Relaxed structures: Cmcm Fe3Al2Si4(010) on P213 CoSi(110)

3 cells of Fe3Al2Si4(010) on 4 of CoSi(110), with [100] along [1-12]; the film is strained by +1.5% and −1.3% in the plane and +0.4% along its normal. The learned potential PET-MAD placed the film on the substrate, for up to three pairs of terminations. DFT then relaxed up to 6 Å on each side of the interface, with the rest of the substrate held and the rest of the film rigid, and the same atoms of each slab alone.

The strained slab of Cmcm Fe3Al2Si4(010) alone (24 Al, 36 Fe and 48 Si atoms), relaxed in r2SCAN+rVV10:
108
Lattice="8.7518 6.1884 0 -8.7518 6.1884 0 0 0 25.6" pbc="T T F"
Si -4.063 4.846 6.741
Si -1.163 6.933 6.78
Si 1.709 8.988 6.767
Al -6.341 4.998 7.941
Al -3.477 7.032 7.942
Al 4.043 8.834 7.928
Si 1.525 3.121 8.031
Si 4.926 4.354 7.982
Al -1.809 4.695 7.971
Si 7.99 6.484 7.966
Al 1.136 6.784 7.96
Al -0.535 9.124 8.019
Fe 1.142 0.824 9.218
Fe 3.807 2.711 9.218
Fe -0.475 2.773 9.227
Fe 2.516 4.896 9.224
Fe 6.856 4.853 9.221
Fe -1.177 6.917 9.243
Fe 5.365 6.933 9.23
Fe -4.078 4.839 9.27
Fe 1.738 9.014 9.257
Si -2.754 2.929 9.544
Si 0.204 4.981 9.533
Si 3.101 7.104 9.545
Si -2.582 8.83 9.544
Si 0.416 10.955 9.549
Si -5.388 6.696 9.58
Si 4.65 4.895 10.279
Si 7.545 6.951 10.256
Si 1.726 2.823 10.384
Si -2.623 5.877 10.562
Si 0.283 7.96 10.555
Si 3.208 10.015 10.567
Si -1.085 3.688 11.236
Si 1.848 5.766 11.236
Si 4.761 7.81 11.242
Si -4.202 8.087 11.25
Si -1.255 10.134 11.23
Si -7.094 6.042 11.253
Fe -0.438 5.89 11.635
Fe -1.909 7.944 11.634
Fe 1.02 10.028 11.642
Fe 0.257 1.744 11.693
Fe -3.363 3.822 11.658
Fe 3.229 3.848 11.696
Fe -4.802 5.872 11.675
Fe 6.135 5.881 11.686
Fe 2.467 7.969 11.651
Al -2.011 1.911 12.791
Al 0.912 3.976 12.778
Al 3.834 6.041 12.791
Al -6.179 7.814 12.798
Al -3.247 9.868 12.78
Al -0.34 11.922 12.782
Si -2.63 5.89 12.939
Si 0.288 7.952 12.939
Si 3.205 10.015 12.939
Si 0.286 1.764 14.011
Si 3.204 3.827 14.011
Si 6.121 5.889 14.011
Al -3.276 3.713 14.184
Al -0.359 5.775 14.184
Al -4.9 6.007 14.187
Al 2.559 7.838 14.184
Al -1.983 8.07 14.187
Al 0.934 10.132 14.187
Fe -1.9 1.772 15.275
Fe 2.479 1.759 15.278
Fe 1.017 3.835 15.275
Fe 5.397 3.821 15.278
Fe -2.629 5.89 15.263
Fe 3.935 5.897 15.275
Fe 8.314 5.884 15.278
Fe 0.288 7.953 15.263
Fe 3.205 10.015 15.263
Si -1.265 3.966 15.672
Si -6.905 5.75 15.678
Si 1.652 6.029 15.672
Si -3.988 7.812 15.678
Si 4.569 8.091 15.672
Si -1.071 9.875 15.678
Si 0.292 1.765 16.323
Si 3.209 3.827 16.323
Si 6.126 5.89 16.323
Si -4.088 4.859 16.9
Si -1.171 6.922 16.9
Si 1.746 8.985 16.9
Si -2.541 2.677 17.364
Si 0.376 4.74 17.364
Si 3.293 6.803 17.364
Si -5.632 7.044 17.371
Si -2.715 9.107 17.371
Si 0.202 11.17 17.371
Fe 1.75 2.8 17.68
Fe -1.861 4.805 17.675
Fe -6.312 4.91 17.68
Fe 4.667 4.863 17.68
Fe 1.056 6.868 17.675
Fe 7.584 6.925 17.68
Fe -3.395 6.973 17.68
Fe 3.973 8.93 17.675
Fe -0.478 9.036 17.68
Al -0.494 2.876 18.73
Al 2.423 4.938 18.73
Al -7.683 6.849 18.734
Al 5.34 7.001 18.73
Al -4.766 8.912 18.734
Al -1.848 10.975 18.734
